Relaxed crystal structures

Ca2YMoO6 (P21/c), relaxed in r2SCAN+U:
{"group": "P2_1/n", "cell": {"a": 5.547, "b": 5.793, "c": 8.052, "beta": 89.22}, "sites": [["Mo", "2a", 0, 0, 0], ["Y", "2d", 0, 0, 0.5], ["Ca", "4e", 0.5115, 0.9433, 0.2499], ["O", "4e", 0.1118, 0.0494, 0.2347], ["O", "4e", 0.7164, 0.1763, 0.0508], ["O", "4e", 0.1791, 0.29, 0.9354]]}

Ca2Mo3O8 (P63mc), relaxed in r2SCAN+U:
{"group": "P6_3mc", "cell": {"a": 5.853, "c": 11.041}, "sites": [["Ca", "2b", "1/3", "2/3", 0.961], ["Ca", "2b", "1/3", "2/3", 0.5145], ["Mo", "6c", 0.1455, 0.8545, 0.2553], ["O", "2a", 0, 0, 0.3865], ["O", "2b", "1/3", "2/3", 0.1624], ["O", "6c", 0.4857, 0.5143, 0.354], ["O", "6c", 0.1603, 0.8397, 0.6471]]}

CaSc2O4 (Fd-3m), relaxed in r2SCAN+U:
{"group": "Fd-3m", "origin": 2, "cell": {"a": 9.068}, "sites": [["Ca", "8a", 0.125, 0.125, 0.125], ["Sc", "16d", 0.5, 0.5, 0.5], ["O", "32e", 0.2662, 0.2662, 0.2662]]}

CaScMoO4 (Imma), relaxed in r2SCAN+U:
{"group": "Imma", "cell": {"a": 6.402, "b": 6.445, "c": 9.134}, "sites": [["Mo", "4a", 0, 0, 0], ["Sc", "4d", 0.25, 0.25, 0.75], ["Ca", "4e", 0, 0.25, 0.3728], ["O", "8h", 0, 0.9661, 0.2354], ["O", "8i", 0.2777, 0.25, 0.5187]]}

Ca2YMo3O8 (R-3m), relaxed in r2SCAN+U:
{"group": "R-3m", "cell": {"a": 6.525, "c": 16.104}, "sites": [["Y", "3a", 0, 0, 0], ["Mo", "9d", 0.5, 0, 0.5], ["Ca", "6c", 0, 0, 0.3773], ["O", "6c", 0, 0, 0.2347], ["O", "18h", 0.1496, 0.8504, 0.0922]]}

Ca2MgMo3O8 (C2/m), relaxed in r2SCAN+U:
{"group": "I2/m", "cell": {"a": 6.287, "b": 6.351, "c": 9.248, "beta": 89.59}, "sites": [["Mg", "2a", 0, 0, 0], ["Mo", "2d", 0.5, 0, 0], ["Mo", "4f", 0.25, 0.25, 0.75], ["Ca", "4i", 0.2403, 0, 0.3741], ["O", "4i", 0.9749, 0, 0.2221], ["O", "4i", 0.5216, 0, 0.229], ["O", "8j", 0.2359, 0.2832, 0.5179]]}

CaYMoO4 (Imma), relaxed in r2SCAN+U:
{"group": "Imma", "cell": {"a": 6.766, "b": 6.53, "c": 9.272}, "sites": [["Mo", "4a", 0, 0, 0], ["Y", "4d", 0.25, 0.25, 0.75], ["Ca", "4e", 0, 0.25, 0.3726], ["O", "8h", 0, 0.9762, 0.2331], ["O", "8i", 0.2854, 0.25, 0.5058]]}

CaYMoO4 (P4122), relaxed in r2SCAN+U:
{"group": "P4_122", "cell": {"a": 6.612, "c": 9.359}, "sites": [["Mo", "4a", 0, 0.2381, 0], ["Y", "4b", 0.5, 0.2361, 0], ["Ca", "4c", 0.2511, 0.2511, 0.375], ["O", "8d", 0.983, 0.239, 0.2306], ["O", "8d", 0.5367, 0.241, 0.2415]]}

CaYScO4 (P4122), relaxed in r2SCAN+U:
{"group": "P4_122", "cell": {"a": 6.61, "c": 9.287}, "sites": [["Sc", "4a", 0, 0.237, 0], ["Y", "4b", 0.5, 0.2368, 0], ["Ca", "4c", 0.2504, 0.2504, 0.375], ["O", "8d", 0.9798, 0.2369, 0.229], ["O", "8d", 0.54, 0.2379, 0.2437]]}

CaCrMoO4 (Imma), relaxed in r2SCAN+U:
{"group": "Imma", "cell": {"a": 6.146, "b": 6.299, "c": 9.125}, "sites": [["Mo", "4a", 0, 0, 0], ["Cr", "4d", 0.25, 0.25, 0.75], ["Ca", "4e", 0, 0.25, 0.374], ["O", "8h", 0, 0.9602, 0.2346], ["O", "8i", 0.2692, 0.25, 0.5306]]}

CaScMoO4 (Imma), relaxed in HSE06:
{"group": "Imma", "cell": {"a": 6.397, "b": 6.366, "c": 9.115}, "sites": [["Mo", "4a", 0, 0, 0], ["Sc", "4d", 0.25, 0.25, 0.75], ["Ca", "4e", 0, 0.25, 0.3731], ["O", "8h", 0, 0.9669, 0.2337], ["O", "8i", 0.2783, 0.25, 0.5185]]}

CaScMoO4 (Pnma), relaxed in r2SCAN+U:
{"group": "Pnma", "cell": {"a": 9.494, "b": 3.107, "c": 11.247}, "sites": [["Ca", "4c", 0.7607, 0.25, 0.6536], ["Sc", "4c", 0.4166, 0.25, 0.104], ["Mo", "4c", 0.4368, 0.25, 0.6162], ["O", "4c", 0.2085, 0.25, 0.1754], ["O", "4c", 0.1214, 0.25, 0.4766], ["O", "4c", 0.5191, 0.25, 0.788], ["O", "4c", 0.4123, 0.25, 0.424]]}

CaScMoO4 (P4122), relaxed in r2SCAN+U:
{"group": "P4_122", "cell": {"a": 6.44, "c": 9.086}, "sites": [["Mo", "4a", 0, 0.2515, 0], ["Sc", "4b", 0.5, 0.2521, 0], ["Ca", "4c", 0.2487, 0.2487, 0.375], ["O", "8d", 0.9656, 0.2539, 0.236], ["O", "8d", 0.5295, 0.2536, 0.233]]}
